Relaxed structures from a DFT study of Al on Si's site at the intrinsic stacking fault on (111) in Si (Fd-3m)

They can include metastable forms, forms that only their symmetry keeps from distorting, and reference structures, such as a clean host or a free molecule. Many lattices were held, and may come from another functional. Learned potentials proposed many of the starting structures, and made any amorphous part.

A periodic cell with the fault and a point defect at one site (1 Al and 191 Si atoms, charge -1), relaxed in r2SCAN:
192
Lattice="11.54 -6.6626 0 0 13.3252 0 0 0 25.1684" pbc="T T T"
Si 5.766 -3.329 2.329
Si 9.617 -3.332 2.332
Si 0.001 0 2.334
Si 3.847 0 2.332
Si 7.694 0 2.337
Si 1.924 3.331 2.332
Si 5.775 3.334 2.329
Si 9.617 3.331 2.333
Si 0 6.657 2.33
Si 3.847 6.662 2.337
Si 7.694 6.662 2.332
Si 1.924 9.993 2.333
Si 7.688 -4.439 3.11
Si 1.925 -1.111 3.12
Si 5.769 -1.11 3.123
Si 9.617 -1.112 3.123
Si 0.001 2.221 3.12
Si 3.853 2.224 3.11
Si 7.695 2.221 3.123
Si 1.924 5.55 3.123
Si 5.772 5.553 3.123
Si 9.617 5.552 3.121
Si 0.001 8.877 3.111
Si 3.846 8.884 3.122
Si 7.686 -4.438 5.461
Si 1.923 -1.11 5.475
Si 5.769 -1.11 5.479
Si 9.617 -1.113 5.48
Si 0.001 2.219 5.474
Si 3.855 2.225 5.461
Si 7.695 2.222 5.479
Si 1.923 5.55 5.479
Si 5.772 5.553 5.479
Si 9.619 5.552 5.475
Si 0 8.874 5.462
Si 3.845 8.884 5.479
Si 9.604 -5.545 6.246
Si 1.938 1.118 6.246
Si 0.001 11.089 6.246
Si 3.845 -2.22 6.267
Si 7.692 -2.222 6.262
Si 5.77 1.112 6.262
Si 9.619 1.109 6.262
Si 0 4.438 6.268
Si 3.849 4.441 6.262
Si 7.697 4.443 6.267
Si 1.922 7.772 6.262
Si 5.77 7.775 6.262
Si 3.843 -2.219 8.624
Si 7.696 -2.224 8.617
Si 1.921 1.108 8.59
Si 5.766 1.11 8.618
Si 9.618 1.114 8.618
Si 0 4.437 8.624
Si 3.843 4.438 8.618
Si 7.697 4.443 8.623
Si 1.921 7.776 8.618
Si 5.774 7.772 8.617
Si 9.619 7.77 8.59
Si 0 11.107 8.59
Si 0 -0.001 9.338
Si 5.769 -3.331 9.406
Si 9.615 -3.342 9.409
Si 3.84 0.006 9.41
Si 7.693 0 9.401
Si 1.925 3.321 9.411
Si 5.771 3.333 9.406
Si 9.625 3.335 9.41
Si 0 6.66 9.406
Si 3.847 6.663 9.401
Si 7.701 6.668 9.41
Si 1.915 9.997 9.41
Si 5.763 -3.327 11.781
Si 9.594 -3.326 11.786
Al 0 0 11.769
Si 3.865 0.017 11.787
Si 7.694 -0.001 11.773
Si 1.947 3.337 11.788
Si 5.778 3.335 11.781
Si 9.624 3.307 11.786
Si 0 6.655 11.781
Si 3.848 6.662 11.773
Si 7.676 6.679 11.787
Si 1.917 9.97 11.787
Si 9.567 -5.524 12.584
Si 3.836 -2.215 12.559
Si 7.682 -2.207 12.56
Si 1.973 1.138 12.584
Si 5.789 1.112 12.56
Si 9.61 1.093 12.561
Si 0 4.43 12.559
Si 7.704 4.447 12.559
Si 3.858 4.456 12.56
Si 1.931 7.755 12.56
Si 5.752 7.776 12.561
Si 0 11.047 12.584
Si 9.604 -5.545 14.941
Si 3.844 -2.219 14.935
Si 7.694 -2.219 14.934
Si 1.939 1.119 14.94
Si 5.772 1.111 14.934
Si 9.616 1.109 14.934
Si 0.001 4.437 14.935
Si 3.847 4.442 14.934
Si 7.698 4.444 14.935
Si 1.924 7.771 14.934
Si 5.768 7.773 14.935
Si 0.001 11.087 14.941
Si 5.769 -3.33 15.721
Si 9.615 -3.331 15.731
Si 0.002 -0.001 15.706
Si 3.85 0.001 15.731
Si 7.694 0 15.725
Si 1.926 3.332 15.733
Si 5.773 3.334 15.721
Si 9.618 3.328 15.732
Si 0 6.659 15.722
Si 3.847 6.662 15.725
Si 7.692 6.664 15.731
Si 1.924 9.991 15.732
Si 5.771 -3.331 18.077
Si 9.617 -3.327 18.082
Si 0.001 -0.001 18.062
Si 3.851 -0.003 18.082
Si 7.694 0 18.079
Si 1.924 3.336 18.083
Si 5.77 3.331 18.077
Si 9.613 3.328 18.082
Si 0.001 6.663 18.077
Si 3.847 6.663 18.079
Si 7.69 6.66 18.082
Si 1.928 9.991 18.083
Si 7.694 -4.442 18.863
Si 1.922 -1.109 18.86
Si 5.773 -1.112 18.867
Si 9.618 -1.108 18.867
Si 0.001 2.218 18.859
Si 3.847 2.221 18.864
Si 7.691 2.22 18.868
Si 1.924 5.555 18.868
Si 5.768 5.551 18.867
Si 9.619 5.553 18.859
Si 0.001 8.884 18.864
Si 3.85 8.882 18.867
Si 7.693 -4.442 21.218
Si 1.923 -1.11 21.215
Si 5.772 -1.112 21.221
Si 9.617 -1.109 21.221
Si 0 2.22 21.215
Si 3.847 2.221 21.219
Si 7.692 2.219 21.221
Si 1.924 5.554 21.222
Si 5.769 5.551 21.221
Si 9.618 5.552 21.214
Si 0 8.883 21.219
Si 3.848 8.882 21.221
Si 9.617 -5.553 22.003
Si 3.846 -2.22 22.003
Si 7.695 -2.221 22.007
Si 1.923 1.11 22.004
Si 5.77 1.109 22.008
Si 9.617 1.111 22.008
Si 0 4.44 22.003
Si 3.846 4.441 22.008
Si 7.695 4.442 22.003
Si 1.924 7.774 22.008
Si 5.771 7.772 22.007
Si 0 11.105 22.004
Si 9.617 -5.553 24.359
Si 3.845 -2.22 24.357
Si 7.693 -2.221 24.362
Si 1.923 1.11 24.359
Si 5.771 1.11 24.362
Si 9.617 1.11 24.363
Si 0 4.439 24.357
Si 3.847 4.441 24.362
Si 7.695 4.442 24.357
Si 1.924 7.772 24.362
Si 5.77 7.773 24.361
Si 0 11.104 24.359
Si 5.767 -3.33 25.144
Si 9.617 -3.332 25.146
Si 0 0 25.147
Si 3.847 -0.001 25.146
Si 1.923 3.331 25.146
Si 5.773 3.333 25.144
Si 9.617 3.331 25.147
Si 0 6.659 25.145
Si 3.847 6.662 25.15
Si 7.694 6.662 25.146
Si 1.924 9.994 25.146
Si 7.694 -0.001 25.15

A periodic cell with the fault and a point defect at one site (1 Al and 191 Si atoms, charge -1), relaxed in r2SCAN:
192
Lattice="11.54 -6.6626 0 0 13.3252 0 0 0 25.1684" pbc="T T T"
Si 5.764 -3.328 2.326
Si 9.618 -3.333 2.335
Si 0 0 2.339
Si 3.846 0 2.335
Si 7.694 0 2.338
Si 1.923 3.33 2.334
Si 5.777 3.335 2.326
Si 9.618 3.332 2.334
Si 0 6.655 2.327
Si 3.847 6.663 2.338
Si 7.696 6.663 2.334
Si 1.923 9.995 2.334
Si 7.685 -4.437 3.106
Si 1.924 -1.11 3.128
Si 5.768 -1.11 3.122
Si 9.617 -1.113 3.122
Si 0.001 2.221 3.129
Si 3.856 2.226 3.107
Si 7.696 2.222 3.122
Si 1.924 5.55 3.122
Si 5.773 5.553 3.122
Si 9.618 5.552 3.129
Si 0.001 8.873 3.106
Si 3.845 8.885 3.122
Si 7.686 -4.438 5.455
Si 1.918 -1.107 5.485
Si 5.768 -1.109 5.478
Si 9.617 -1.113 5.479
Si 0.001 2.213 5.485
Si 3.855 2.225 5.455
Si 7.696 2.222 5.478
Si 1.923 5.549 5.479
Si 5.773 5.553 5.478
Si 9.623 5.556 5.486
Si 0.001 8.874 5.455
Si 3.845 8.885 5.478
Si 9.596 -5.539 6.256
Si 3.844 -2.219 6.265
Si 7.691 -2.222 6.26
Si 1.946 1.123 6.256
Si 5.771 1.114 6.26
Si 9.62 1.108 6.26
Si 0 4.436 6.265
Si 3.851 4.441 6.26
Si 7.698 4.444 6.265
Si 1.921 7.77 6.26
Si 5.769 7.776 6.259
Si 0.001 11.079 6.256
Si 3.837 -2.216 8.621
Si 7.682 -2.208 8.617
Si 1.97 1.137 8.595
Si 5.786 1.114 8.617
Si 9.611 1.095 8.617
Si 0 4.43 8.622
Si 7.703 4.447 8.621
Si 3.857 4.453 8.617
Si 1.929 7.756 8.617
Si 5.755 7.775 8.617
Si 9.569 7.799 8.594
Si 0 11.05 8.595
Si 5.764 -3.328 9.397
Si 9.594 -3.326 9.389
Al 0 -0.001 9.4
Si 3.863 0.017 9.39
Si 7.694 0 9.398
Si 1.946 3.336 9.391
Si 5.777 3.335 9.397
Si 9.623 3.309 9.391
Si 0 6.655 9.397
Si 3.848 6.662 9.398
Si 7.677 6.679 9.392
Si 1.917 9.97 9.39
Si 5.769 -3.331 11.771
Si 9.617 -3.341 11.767
Si 0 0 11.83
Si 3.839 0.005 11.767
Si 7.694 0 11.771
Si 1.924 3.321 11.769
Si 5.771 3.332 11.771
Si 9.626 3.335 11.768
Si 0 6.661 11.771
Si 3.847 6.662 11.771
Si 7.701 6.668 11.769
Si 1.914 9.998 11.767
Si 9.621 -5.555 12.589
Si 3.843 -2.219 12.557
Si 7.697 -2.224 12.56
Si 1.919 1.107 12.59
Si 5.766 1.108 12.56
Si 9.616 1.114 12.561
Si 0 4.438 12.558
Si 3.843 4.439 12.561
Si 7.697 4.444 12.558
Si 1.923 7.777 12.56
Si 5.773 7.771 12.561
Si 0 11.11 12.589
Si 3.845 -2.22 14.932
Si 7.693 -2.22 14.934
Si 5.77 1.111 14.934
Si 9.617 1.11 14.934
Si 0 4.439 14.933
Si 3.847 4.442 14.934
Si 7.696 4.443 14.933
Si 1.923 7.772 14.934
Si 5.77 7.773 14.934
Si 9.607 -5.546 14.952
Si 1.935 1.117 14.952
Si 0 11.092 14.952
Si 5.769 -3.33 15.723
Si 9.616 -3.327 15.733
Si 0.001 0 15.722
Si 3.852 -0.001 15.733
Si 7.693 0 15.724
Si 1.925 3.336 15.734
Si 5.772 3.333 15.723
Si 9.614 3.328 15.733
Si 0 6.661 15.723
Si 3.847 6.663 15.723
Si 7.69 6.662 15.733
Si 1.927 9.99 15.733
Si 5.77 -3.331 18.078
Si 9.617 -3.327 18.084
Si 0 0 18.074
Si 3.85 -0.002 18.084
Si 7.694 0 18.078
Si 1.923 3.335 18.085
Si 5.77 3.331 18.078
Si 9.613 3.329 18.084
Si 0 6.662 18.078
Si 3.847 6.662 18.078
Si 7.69 6.66 18.084
Si 1.927 9.992 18.084
Si 7.693 -4.442 18.865
Si 1.923 -1.11 18.864
Si 5.773 -1.112 18.868
Si 9.617 -1.108 18.868
Si 0 2.22 18.864
Si 3.847 2.221 18.866
Si 7.691 2.22 18.868
Si 1.924 5.555 18.869
Si 5.768 5.551 18.867
Si 9.618 5.553 18.863
Si 0.001 8.883 18.865
Si 3.85 8.882 18.868
Si 7.693 -4.442 21.22
Si 1.923 -1.11 21.218
Si 5.772 -1.111 21.222
Si 9.617 -1.109 21.222
Si 0 2.22 21.218
Si 3.847 2.221 21.221
Si 7.692 2.22 21.222
Si 1.924 5.554 21.222
Si 5.769 5.551 21.221
Si 9.618 5.553 21.217
Si 0.001 8.883 21.221
Si 3.848 8.882 21.222
Si 9.617 -5.553 22.006
Si 3.846 -2.22 22.004
Si 7.695 -2.221 22.009
Si 1.923 1.11 22.007
Si 5.77 1.11 22.009
Si 9.617 1.111 22.009
Si 0 4.44 22.004
Si 3.846 4.441 22.009
Si 7.695 4.442 22.003
Si 1.924 7.774 22.009
Si 5.771 7.772 22.008
Si 0 11.105 22.006
Si 9.617 -5.553 24.361
Si 3.845 -2.22 24.357
Si 7.694 -2.221 24.363
Si 1.923 1.11 24.362
Si 5.77 1.11 24.363
Si 9.617 1.111 24.363
Si 0 4.439 24.357
Si 3.847 4.442 24.363
Si 7.696 4.443 24.356
Si 1.924 7.773 24.363
Si 5.771 7.772 24.363
Si 0 11.105 24.362
Si 5.767 -3.329 25.142
Si 9.618 -3.332 25.148
Si 3.846 -0.001 25.148
Si 1.923 3.331 25.148
Si 5.774 3.334 25.142
Si 9.617 3.333 25.148
Si 0.001 6.658 25.143
Si 7.695 6.662 25.148
Si 1.924 9.995 25.148
Si 0 0 25.151
Si 7.694 0 25.15
Si 3.847 6.663 25.15

A periodic cell with the fault and a point defect at one site (1 Al and 191 Si atoms, charge -1), relaxed in r2SCAN:
192
Lattice="11.54 -6.6626 0 0 13.3252 0 0 0 25.1684" pbc="T T T"
Si 5.769 -3.331 2.337
Si 9.609 -3.327 2.321
Si 0.001 0 2.336
Si 3.846 0 2.336
Si 7.692 0 2.337
Si 1.923 3.33 2.336
Si 5.777 3.335 2.32
Si 9.617 3.332 2.337
Si 0 6.662 2.337
Si 3.846 6.662 2.337
Si 7.694 6.663 2.337
Si 1.923 9.985 2.32
Si 7.694 -4.441 3.121
Si 11.527 -4.434 3.108
Si 5.769 -1.11 3.125
Si 9.616 -1.111 3.121
Si 3.86 2.229 3.108
Si 7.693 2.222 3.121
Si 1.923 5.551 3.125
Si 5.771 5.551 3.121
Si 9.618 5.553 3.126
Si 0.001 8.883 3.121
Si 3.846 8.883 3.121
Si 1.923 12.199 3.108
Si 7.698 -4.444 5.478
Si 1.924 -1.107 5.454
Si 5.769 -1.109 5.483
Si 9.621 -1.113 5.479
Si 0.003 2.219 5.454
Si 3.844 2.219 5.454
Si 7.688 2.219 5.478
Si 5.766 5.549 5.478
Si 1.923 5.55 5.483
Si 9.619 5.553 5.483
Si 0.001 8.889 5.478
Si 3.846 8.889 5.478
Si 1.924 1.111 6.201
Si 9.624 -5.55 6.267
Si 3.842 -2.215 6.267
Si 7.695 -2.222 6.263
Si 5.763 1.113 6.267
Si 9.617 1.111 6.257
Si 0.002 4.435 6.267
Si 3.845 4.435 6.267
Si 7.692 4.441 6.263
Si 1.924 7.775 6.263
Si 5.77 7.773 6.257
Si 0.006 11.109 6.267
Si 3.868 -2.227 8.626
Si 7.7 -2.224 8.62
Al 1.924 1.111 8.615
Si 5.786 1.095 8.626
Si 9.617 1.111 8.612
Si 7.687 4.438 8.62
Si 11.519 4.435 8.626
Si 0.005 4.463 8.626
Si 3.841 4.464 8.626
Si 1.924 7.781 8.619
Si 5.771 7.773 8.612
Si 9.601 7.757 8.626
Si 9.626 -3.337 9.397
Si 3.896 -0.028 9.421
Si 7.711 -0.001 9.395
Si 11.533 0.016 9.395
Si 5.761 3.327 9.397
Si 9.607 3.317 9.396
Si 1.924 3.389 9.421
Si 11.491 6.634 9.421
Si 3.855 6.679 9.395
Si 7.676 6.661 9.396
Si 1.924 10.005 9.397
Si 5.78 9.98 9.395
Si 5.77 -3.332 11.77
Si 9.62 -3.333 11.772
Si 3.861 -0.007 11.777
Si 7.695 0.001 11.77
Si 1.923 3.348 11.778
Si 5.768 3.331 11.773
Si 9.618 3.331 11.77
Si -0.001 6.664 11.77
Si 3.849 6.664 11.77
Si 7.693 6.664 11.77
Si 11.526 6.655 11.777
Si 1.924 9.998 11.772
Si 1.923 1.111 12.547
Si 3.849 -2.222 12.572
Si 7.695 -2.221 12.561
Si 5.772 1.11 12.572
Si 9.617 1.111 12.563
Si -0.001 4.445 12.572
Si 3.847 4.445 12.572
Si 7.693 4.441 12.562
Si 11.539 4.441 12.572
Si 1.923 7.775 12.561
Si 5.77 7.773 12.563
Si 9.615 7.772 12.572
Si 9.614 -5.55 14.941
Si 7.693 -2.22 14.934
Si 11.537 -2.219 14.941
Si 1.924 1.111 14.921
Si 5.773 1.114 14.941
Si 9.617 1.111 14.935
Si 3.85 4.444 14.941
Si 7.695 4.443 14.935
Si 1.924 7.772 14.934
Si 5.771 7.774 14.935
Si 0.001 11.101 14.941
Si 3.847 11.102 14.941
Si 5.771 -3.331 15.727
Si 9.614 -3.329 15.73
Si 0.003 0.002 15.722
Si 3.845 0.002 15.722
Si 7.695 0.001 15.727
Si 1.924 3.33 15.722
Si 5.773 3.334 15.73
Si 9.617 3.331 15.728
Si 0 6.664 15.728
Si 3.848 6.664 15.727
Si 7.693 6.663 15.727
Si 1.924 9.991 15.73
Si 5.771 -3.331 18.08
Si 9.616 -3.331 18.082
Si 0.001 0.001 18.075
Si 3.846 0.001 18.075
Si 7.695 0 18.08
Si 1.924 3.33 18.075
Si 5.771 3.332 18.082
Si 9.616 3.331 18.08
Si 0 6.664 18.08
Si 3.847 6.664 18.08
Si 7.693 6.662 18.08
Si 1.923 9.993 18.082
Si 7.693 -4.442 18.867
Si 1.924 -1.109 18.865
Si 5.769 -1.109 18.862
Si 9.618 -1.11 18.867
Si 0.001 2.221 18.865
Si 3.847 2.221 18.865
Si 7.694 2.221 18.867
Si 1.924 5.551 18.862
Si 5.77 5.553 18.867
Si 9.618 5.553 18.862
Si 0 8.884 18.867
Si 3.848 8.884 18.867
Si 7.693 -4.442 21.221
Si 1.923 -1.11 21.22
Si 5.769 -1.11 21.216
Si 9.617 -1.11 21.221
Si 0 2.22 21.22
Si 3.846 2.22 21.22
Si 7.694 2.22 21.221
Si 1.923 5.55 21.216
Si 5.77 5.553 21.221
Si 9.618 5.553 21.216
Si 0 8.883 21.221
Si 3.847 8.883 21.221
Si 9.617 -5.553 22.006
Si 3.847 -2.22 22.006
Si 7.691 -2.219 22.003
Si 1.923 1.11 22.009
Si 5.77 1.11 22.006
Si 9.617 1.11 22.009
Si 0.001 4.442 22.006
Si 3.846 4.442 22.006
Si 7.696 4.443 22.003
Si 1.924 7.77 22.003
Si 5.77 7.773 22.009
Si 0 11.105 22.006
Si 9.616 -5.553 24.36
Si 3.847 -2.221 24.36
Si 7.689 -2.219 24.356
Si 1.923 1.11 24.364
Si 5.77 1.11 24.361
Si 9.617 1.11 24.364
Si 0 4.442 24.36
Si 3.846 4.442 24.36
Si 7.697 4.444 24.356
Si 1.923 7.768 24.356
Si 5.77 7.773 24.364
Si 0 11.104 24.36
Si 5.77 -3.331 25.149
Si 9.612 -3.329 25.138
Si -0.001 -0.001 25.15
Si 3.847 -0.001 25.15
Si 7.693 0 25.149
Si 1.923 3.332 25.149
Si 5.775 3.334 25.138
Si 9.617 3.332 25.149
Si 0 6.662 25.149
Si 3.846 6.662 25.149
Si 7.694 6.662 25.149
Si 1.923 9.988 25.138

A periodic cell with the fault and a point defect at one site (1 Al and 191 Si atoms, charge -1), relaxed in r2SCAN:
192
Lattice="11.54 -6.6626 0 0 13.3252 0 0 0 25.1684" pbc="T T T"
Si 5.768 -3.33 2.337
Si 9.609 -3.326 2.314
Si 0.005 0.004 2.344
Si 3.84 0.004 2.344
Si 7.691 0.001 2.338
Si 1.923 3.326 2.343
Si 5.778 3.336 2.314
Si 9.618 3.333 2.338
Si 0 6.661 2.338
Si 3.847 6.661 2.338
Si 7.695 6.664 2.338
Si 1.923 9.985 2.314
Si 7.693 -4.438 3.12
Si 11.518 -4.428 3.114
Si 5.766 -1.108 3.124
Si 9.614 -1.111 3.12
Si 3.868 2.234 3.114
Si 7.694 2.224 3.119
Si 1.924 5.549 3.124
Si 5.773 5.551 3.12
Si 9.62 5.555 3.124
Si 0.002 8.882 3.12
Si 3.844 8.883 3.12
Si 1.923 12.189 3.114
Si 11.492 -4.414 5.454
Si 5.762 -1.105 5.482
Si 9.606 -1.098 5.479
Si 3.894 2.249 5.454
Si 7.708 2.223 5.478
Si 11.535 2.207 5.479
Si 1.923 5.543 5.482
Si 5.78 5.564 5.479
Si 9.624 5.557 5.482
Si 3.852 8.87 5.479
Si 7.678 8.886 5.479
Si 1.924 12.16 5.454
Si 9.602 -5.536 6.248
Si 11.519 -2.215 6.247
Al 1.923 1.111 6.248
Si 5.785 1.126 6.248
Si 3.868 4.448 6.248
Si 0.006 11.084 6.247
Si 3.841 11.084 6.248
Si 7.688 -2.218 6.255
Si 9.617 1.111 6.256
Si 7.699 4.445 6.255
Si 1.924 7.767 6.255
Si 5.77 7.773 6.256
Si 9.624 -5.555 8.607
Si 3.844 -2.213 8.607
Si 7.692 -2.221 8.612
Si 5.762 1.108 8.608
Si 9.616 1.11 8.611
Si 0.006 4.436 8.607
Si 3.841 4.436 8.607
Si 7.694 4.442 8.612
Si 1.923 7.772 8.612
Si 5.77 7.773 8.611
Si 0.002 11.112 8.607
Si 1.923 1.111 8.661
Si 5.765 -3.329 9.397
Si 9.619 -3.332 9.396
Si 0.006 0.004 9.422
Si 3.841 0.003 9.422
Si 7.689 0.003 9.396
Si 1.924 3.325 9.422
Si 5.768 3.33 9.396
Si 9.622 3.333 9.397
Si 0 6.657 9.396
Si 3.848 6.658 9.396
Si 7.698 6.666 9.397
Si 1.923 9.996 9.397
Si 5.77 -3.331 11.77
Si 9.618 -3.332 11.771
Si 3.857 -0.006 11.786
Si 7.693 0.001 11.77
Si 1.924 3.344 11.786
Si 5.769 3.332 11.771
Si 9.617 3.331 11.771
Si 0 6.663 11.77
Si 3.847 6.663 11.77
Si 7.694 6.663 11.771
Si 11.53 6.657 11.786
Si 1.924 9.995 11.771
Si 9.613 -5.551 12.573
Si 7.694 -2.221 12.563
Si 11.537 -2.218 12.573
Si 1.923 1.111 12.561
Si 5.774 1.112 12.572
Si 9.616 1.11 12.563
Si 3.85 4.445 12.573
Si 7.693 4.442 12.564
Si 1.923 7.774 12.563
Si 5.77 7.774 12.563
Si -0.001 11.1 12.573
Si 3.848 11.101 12.572
Si 9.615 -5.55 14.942
Si 7.693 -2.22 14.936
Si 11.537 -2.219 14.942
Si 1.924 1.111 14.932
Si 5.773 1.113 14.942
Si 9.617 1.111 14.935
Si 3.85 4.444 14.942
Si 7.694 4.443 14.936
Si 1.923 7.773 14.936
Si 5.77 7.774 14.935
Si 0.001 11.102 14.942
Si 3.847 11.102 14.942
Si 5.771 -3.332 15.728
Si 9.615 -3.33 15.732
Si 0.001 0.001 15.725
Si 3.847 0.001 15.725
Si 7.695 0.001 15.728
Si 1.924 3.331 15.725
Si 5.772 3.333 15.732
Si 9.616 3.331 15.728
Si 0 6.665 15.728
Si 3.848 6.665 15.728
Si 7.693 6.663 15.728
Si 1.924 9.992 15.731
Si 5.771 -3.332 18.081
Si 9.616 -3.33 18.084
Si 0.001 0.001 18.078
Si 3.846 0.001 18.077
Si 7.695 0 18.081
Si 1.923 3.331 18.078
Si 5.771 3.332 18.084
Si 9.616 3.331 18.081
Si 0 6.664 18.081
Si 3.847 6.664 18.081
Si 7.693 6.663 18.081
Si 1.924 9.994 18.084
Si 7.694 -4.442 18.868
Si 1.924 -1.109 18.866
Si 5.769 -1.109 18.862
Si 9.618 -1.109 18.869
Si 0.001 2.221 18.867
Si 3.846 2.221 18.866
Si 7.694 2.221 18.868
Si 1.924 5.551 18.863
Si 5.77 5.554 18.868
Si 9.618 5.554 18.863
Si 0 8.884 18.869
Si 3.848 8.884 18.868
Si 7.693 -4.442 21.223
Si 1.924 -1.109 21.221
Si 5.769 -1.109 21.216
Si 9.617 -1.11 21.223
Si 0.001 2.221 21.222
Si 3.846 2.221 21.221
Si 7.694 2.221 21.223
Si 1.923 5.55 21.216
Si 5.77 5.553 21.223
Si 9.619 5.554 21.216
Si 0 8.884 21.223
Si 3.847 8.884 21.223
Si 9.618 -5.552 22.007
Si 3.848 -2.219 22.007
Si 7.69 -2.218 22.002
Si 1.924 1.111 22.011
Si 5.77 1.11 22.007
Si 9.617 1.111 22.011
Si 0.002 4.442 22.008
Si 3.846 4.442 22.007
Si 7.697 4.444 22.002
Si 1.924 7.769 22.002
Si 5.77 7.774 22.01
Si 0 11.106 22.008
Si 9.617 -5.552 24.362
Si 3.846 -2.219 24.362
Si 7.687 -2.217 24.354
Si 1.923 1.111 24.367
Si 5.769 1.11 24.362
Si 9.617 1.111 24.366
Si 0.001 4.441 24.362
Si 3.846 4.441 24.362
Si 7.7 4.446 24.354
Si 1.923 7.766 24.354
Si 5.77 7.773 24.366
Si 0 11.106 24.362
Si 5.768 -3.329 25.149
Si 9.608 -3.326 25.134
Si 7.692 0.001 25.15
Si 5.779 3.336 25.134
Si 9.619 3.333 25.15
Si 0.001 6.661 25.15
Si 3.846 6.661 25.15
Si 7.695 6.664 25.15
Si 1.923 9.984 25.133
Si 0 0.001 25.156
Si 3.847 0.001 25.156
Si 1.924 3.332 25.156
